Relaxed surfaces of AlTi2Ir3 (C2/m)

Miller indices refer to the conventional cell with roughly a = 8.0 Å, b = 4.1 Å, c = 5.4 Å, beta = 99.0°. A slab's termination, or an adsorbate's site, needn't be the most stable one. Unless it was free, the lattice is the bulk crystal's, which may come from another functional.

A (310) slab (5 Al, 15 Ir and 10 Ti atoms), relaxed in r2SCAN:
30
Lattice="5.3673 0 0 0.6268 7.3248 0 0 0 23.5952" pbc="T T F"
Ti 1.543 1.071 7.328
Al 5.392 3.491 7.328
Ti 3.864 5.905 7.33
Ir 4.242 1.028 7.563
Ir 2.707 3.488 7.558
Ir 1.169 5.951 7.563
Ti 3.553 2.268 9.548
Ti 1.852 4.706 9.546
Ir 0.844 2.264 9.638
Ir 4.566 4.712 9.642
Al 5.699 7.148 9.604
Ir 3.019 7.151 9.57
Ti 1.541 1.042 11.795
Ir 4.218 1.01 11.797
Ir 2.684 3.475 11.798
Al 5.367 3.475 11.798
Ir 1.15 5.94 11.798
Ti 3.826 5.908 11.8
Ir 0.802 2.238 13.953
Ti 3.515 2.244 14.049
Ti 1.814 4.682 14.047
Ir 4.523 4.686 13.957
Ir 2.975 7.123 14.026
Al 5.663 7.126 13.991
Ir 4.198 0.999 16.032
Ir 2.66 3.462 16.038
Ir 1.126 5.922 16.032
Ti 1.503 1.045 16.265
Al 5.343 3.459 16.267
Ti 3.825 5.879 16.267

A (11-2) slab (5 Al, 15 Ir and 10 Ti atoms), relaxed in r2SCAN:
30
Lattice="4.4841 0 0 -0.0503 8.7248 0 0 0 23.687" pbc="T T F"
Ti 3.32 0.03 7.306
Al 3.301 2.906 7.358
Ti 3.287 5.775 7.407
Ir 1.07 1.455 7.591
Ir 1.048 4.363 7.602
Ir 1.037 7.267 7.585
Ti 1.063 2.941 9.564
Al 1.047 5.815 9.649
Ir 3.278 7.282 9.603
Ti 1.03 8.684 9.596
Ir 3.314 1.438 9.675
Ir 3.293 4.36 9.696
Ir 1.089 1.456 11.818
Ir 1.075 4.357 11.843
Ti 3.31 5.857 11.796
Al 3.292 8.719 11.843
Ti 3.325 2.857 11.891
Ir 1.062 7.257 11.869
Al 1.103 2.899 14.038
Ir 3.341 4.354 13.991
Ir 3.32 7.275 14.012
Ti 1.12 0.029 14.091
Ir 3.357 1.431 14.084
Ti 1.087 5.773 14.123
Ir 1.113 1.446 16.102
Ir 1.102 4.351 16.085
Ir 1.08 7.259 16.096
Ti 3.347 2.939 16.28
Al 3.334 5.808 16.329
Ti 3.315 8.683 16.381

A (100) slab (4 Al, 12 Ir and 8 Ti atoms), relaxed in r2SCAN with the first 8 atoms held:
24
Lattice="4.1193 0 0 0 5.3673 0 0 0 29.1505" pbc="T T F"
Ir 0 1.769 12.61
Ti 0 4.476 12.567
Ir 2.06 0.111 13.891
Ti 2.06 2.771 13.934
Al 0 1.254 15.217
Ir 0 3.937 15.217
Ir 2.06 2.396 16.543
Ti 2.06 5.103 16.5
Al 0 0.372 7.507
Ir 0 3.016 7.616
Ti 2.06 4.06 8.527
Ir 2.06 1.226 8.764
Ti 0 2.329 9.939
Ir 0 4.99 10.086
Al 2.06 0.715 11.283
Ir 2.06 3.362 11.279
Ir 0 0.702 17.823
Ti 0 3.355 17.88
Al 2.06 1.723 19.115
Ir 2.06 4.406 19.075
Ti 0 0.148 20.496
Ir 0 2.912 20.455
Ir 2.06 0.999 21.481
Ti 2.06 3.689 21.708

A (001) slab (6 Al, 18 Ir and 12 Ti atoms), relaxed in r2SCAN:
36
Lattice="4.1193 0 0 0 7.9662 0 0 0 30.6014" pbc="T T F"
Al 0 7.377 7.562
Ir 0 2.014 8.435
Ir 2.06 6.219 8.47
Ti 0 4.682 8.799
Ti 2.06 0.73 8.966
Ir 2.06 3.457 9.961
Ir 0 7.291 10.189
Ti 0 1.946 10.829
Ti 2.06 5.907 10.928
Ir 0 4.516 11.749
Ir 2.06 0.546 11.795
Al 2.06 3.058 12.578
Al 0 7.039 12.708
Ir 0 1.644 13.574
Ir 2.06 5.587 13.602
Ti 0 4.148 14.329
Ti 2.06 0.18 14.372
Ir 2.06 2.75 15.267
Ir 0 6.665 15.335
Ti 0 1.269 16.229
Ti 2.06 5.268 16.272
Ir 0 3.829 16.999
Ir 2.06 7.771 17.027
Al 2.06 2.377 17.894
Al 0 6.358 18.023
Ir 0 0.903 18.807
Ir 2.06 4.899 18.852
Ti 0 3.508 19.673
Ti 2.06 7.47 19.773
Ir 2.06 2.124 20.413
Ir 0 5.959 20.64
Ti 0 0.719 21.636
Ti 2.06 4.734 21.803
Ir 0 3.196 22.131
Ir 2.06 7.401 22.166
Al 2.06 2.038 23.04
